Relaxed structures from a DFT study of Ta at the (10-12)[1-210] symmetric tilt grain boundary in hcp Ru

They can include metastable forms and reference structures, such as a clean host or a free molecule. Learned potentials proposed many of the starting structures, and made any amorphous part.

A bicrystal and its third vector (Ru127Ta), relaxed in r2SCAN:
128
Lattice="5.4082 6.3328 0 -5.4082 6.3328 0 0 0 25.4129" pbc="T T T"
Ru 0.001 1.256 0
Ru -2.703 3.848 0
Ru 0.001 3.848 0
Ru 2.705 3.849 0
Ru -2.703 7.591 0
Ru 0.001 7.589 0
Ru 2.705 7.591 0
Ru 0.001 10.18 0
Ru -4.055 5.697 1.309
Ru -1.351 5.697 1.309
Ru 1.353 5.695 1.309
Ru 4.057 5.695 1.309
Ru -1.351 2.963 1.951
Ru 1.354 2.963 1.952
Ru -1.352 9.296 1.952
Ru 1.354 9.296 1.951
Ru 0.001 0.969 2.921
Ru -2.703 7.301 2.923
Ru 0.001 7.302 2.921
Ru 2.705 7.301 2.921
Ru -2.703 4.724 3.442
Ru 0.001 4.723 3.443
Ru 2.705 4.723 3.442
Ru 0.001 11.055 3.443
Ru -1.352 2.734 4.53
Ru 1.352 2.732 4.533
Ru -1.351 9.065 4.533
Ru 1.353 9.066 4.531
Ru -4.054 6.474 5.025
Ru -1.352 6.474 5.025
Ru 1.353 6.474 5.023
Ru 4.057 6.474 5.023
Ru -2.703 4.457 6.079
Ru 0.001 4.462 6.075
Ru 2.705 4.462 6.074
Ru 0.001 10.795 6.075
Ru 0.001 1.861 6.622
Ru -2.703 8.196 6.623
Ru 0.002 8.194 6.622
Ru 2.705 8.195 6.623
Ru -4.054 6.182 7.671
Ru -1.352 6.183 7.671
Ru 1.349 6.188 7.661
Ru 4.062 6.189 7.661
Ru -1.351 3.59 8.167
Ru 1.356 3.593 8.163
Ru -1.353 9.926 8.163
Ru 1.355 9.923 8.167
Ru 0.003 1.597 9.24
Ru 0 7.929 9.24
Ru -2.703 7.931 9.257
Ru 2.706 7.923 9.26
Ru -2.703 5.351 9.781
Ru 0.008 5.355 9.777
Ru 2.705 5.351 9.766
Ru -0.005 11.688 9.777
Ru 1.346 3.353 10.743
Ru -1.344 9.686 10.743
Ru -1.349 3.37 10.755
Ru 1.351 9.702 10.755
Ru 1.337 7.013 11.349
Ru 4.074 7.013 11.349
Ru -4.063 6.949 11.389
Ru -1.342 6.949 11.389
Ru 0.013 2.476 12.707
Ta 2.705 5.047 12.706
Ru -2.703 5.061 12.703
Ru 0.013 5.054 12.703
Ru -2.703 8.78 12.708
Ru -0.01 8.809 12.707
Ru 2.705 8.806 12.707
Ru -0.011 11.387 12.702
Ru -4.064 6.946 14.022
Ru -1.342 6.946 14.022
Ru 1.336 7.011 14.062
Ru 4.074 7.011 14.062
Ru -1.349 3.371 14.658
Ru 1.346 3.355 14.671
Ru -1.342 9.687 14.67
Ru 1.352 9.704 14.658
Ru -2.703 5.353 15.634
Ru 0.007 5.356 15.639
Ru 2.705 5.352 15.649
Ru -0.005 11.689 15.639
Ru 0.002 1.598 16.171
Ru -2.703 7.933 16.153
Ru 0 7.931 16.171
Ru 2.705 7.924 16.151
Ru -1.352 3.591 17.246
Ru 1.355 3.593 17.25
Ru -1.354 9.926 17.25
Ru 1.354 9.923 17.246
Ru -4.054 6.185 17.742
Ru -1.352 6.185 17.742
Ru 1.349 6.19 17.752
Ru 4.062 6.19 17.752
Ru 0.001 1.861 18.792
Ru -2.703 8.196 18.79
Ru 0.002 8.194 18.792
Ru 2.705 8.196 18.791
Ru -2.703 4.457 19.332
Ru 0.001 4.463 19.337
Ru 2.705 4.463 19.338
Ru 0.002 10.796 19.337
Ru -4.053 6.473 20.388
Ru -1.352 6.473 20.388
Ru 1.353 6.473 20.389
Ru 4.057 6.473 20.389
Ru -1.35 2.734 20.882
Ru 1.354 2.732 20.879
Ru -1.35 9.065 20.879
Ru 1.354 9.067 20.882
Ru -2.703 4.724 21.972
Ru 0.001 4.723 21.971
Ru 2.705 4.723 21.972
Ru 0.001 11.056 21.971
Ru 0.001 0.97 22.49
Ru -2.703 7.301 22.489
Ru 0.001 7.302 22.49
Ru 2.705 7.301 22.49
Ru -1.351 2.963 23.462
Ru 1.354 2.963 23.461
Ru -1.352 9.296 23.461
Ru 1.354 9.296 23.462
Ru -4.055 5.697 24.104
Ru -1.351 5.697 24.104
Ru 1.353 5.695 24.104
Ru 4.057 5.695 24.104

A bicrystal and its third vector (Ru63Ta), relaxed in r2SCAN:
64
Lattice="5.4082 0 0 2.7041 6.3328 -0.0001 0 -0.0005 25.4433" pbc="T T T"
Ru 2.705 1.262 -0.002
Ru 5.409 1.267 0
Ru 2.705 3.851 0
Ru 5.409 3.853 0
Ru 4.057 5.702 1.308
Ru 6.761 5.702 1.308
Ru 1.352 2.969 1.953
Ru 4.058 2.969 1.952
Ru 2.705 0.972 2.922
Ru 5.409 0.971 2.924
Ru 2.705 4.728 3.443
Ru 5.409 4.729 3.446
Ru 1.352 2.737 4.533
Ru 4.058 2.737 4.533
Ru 1.352 0.148 5.024
Ru 4.059 0.148 5.024
Ru 2.705 4.459 6.078
Ru 5.409 4.47 6.077
Ru 2.705 1.865 6.625
Ru 5.409 1.87 6.633
Ru 4.054 6.192 7.662
Ru 6.765 6.193 7.662
Ru 4.054 3.597 8.171
Ru 6.765 3.597 8.171
Ru 5.409 1.604 9.24
Ru 2.705 1.584 9.259
Ru 2.705 5.36 9.78
Ru 5.409 5.355 9.767
Ru 4.042 3.369 10.76
Ru 6.777 3.369 10.76
Ru 1.334 0.669 11.351
Ru 4.077 0.67 11.351
Ru 2.705 2.439 12.722
Ru 5.41 2.479 12.722
Ru 2.706 5.008 12.723
Ta 5.41 5.073 12.721
Ru 1.334 0.669 14.093
Ru 4.076 0.67 14.093
Ru 4.042 3.369 14.684
Ru 6.777 3.369 14.684
Ru 2.705 5.36 15.663
Ru 5.409 5.355 15.677
Ru 2.705 1.584 16.185
Ru 5.409 1.604 16.205
Ru 4.054 3.597 17.273
Ru 6.765 3.597 17.273
Ru 4.054 6.192 17.782
Ru 6.765 6.193 17.782
Ru 2.705 1.865 18.82
Ru 5.409 1.87 18.811
Ru 2.705 4.459 19.365
Ru 5.409 4.471 19.368
Ru 1.352 0.148 20.421
Ru 4.059 0.148 20.421
Ru 1.352 2.737 20.911
Ru 4.059 2.738 20.911
Ru 2.705 4.729 22.001
Ru 5.409 4.729 21.997
Ru 2.705 0.973 22.524
Ru 5.409 0.971 22.521
Ru 1.352 2.969 23.491
Ru 4.058 2.969 23.491
Ru 4.057 5.701 24.136
Ru 6.761 5.701 24.135

A bicrystal and its third vector (Ru31Ta), relaxed in r2SCAN:
32
Lattice="2.7041 0 0 0 6.3328 -0.0001 0 -0.0004 25.523" pbc="T T T"
Ru 0 1.264 0.001
Ru 0 3.85 0.001
Ru 1.352 5.703 1.308
Ru 1.352 2.972 1.953
Ru 0 0.972 2.923
Ru 0 4.73 3.449
Ru 1.352 2.74 4.535
Ru 1.352 0.152 5.02
Ru 0 4.463 6.083
Ru 0 1.867 6.636
Ru 1.352 6.2 7.659
Ru 1.352 3.601 8.177
Ru 0 1.586 9.252
Ru 0 5.351 9.785
Ru 1.352 3.365 10.773
Ru 1.352 0.703 11.332
Ru 0 2.448 12.763
Ta 0 5.034 12.762
Ru 1.352 0.702 14.193
Ru 1.352 3.365 14.752
Ru 0 5.351 15.74
Ru 0 1.586 16.273
Ru 1.352 3.6 17.348
Ru 1.352 6.2 17.866
Ru 0 1.867 18.888
Ru 0 4.463 19.442
Ru 1.352 0.152 20.505
Ru 1.352 2.74 20.99
Ru 0 4.729 22.076
Ru 0 0.972 22.602
Ru 1.352 2.971 23.572
Ru 1.352 5.703 24.217
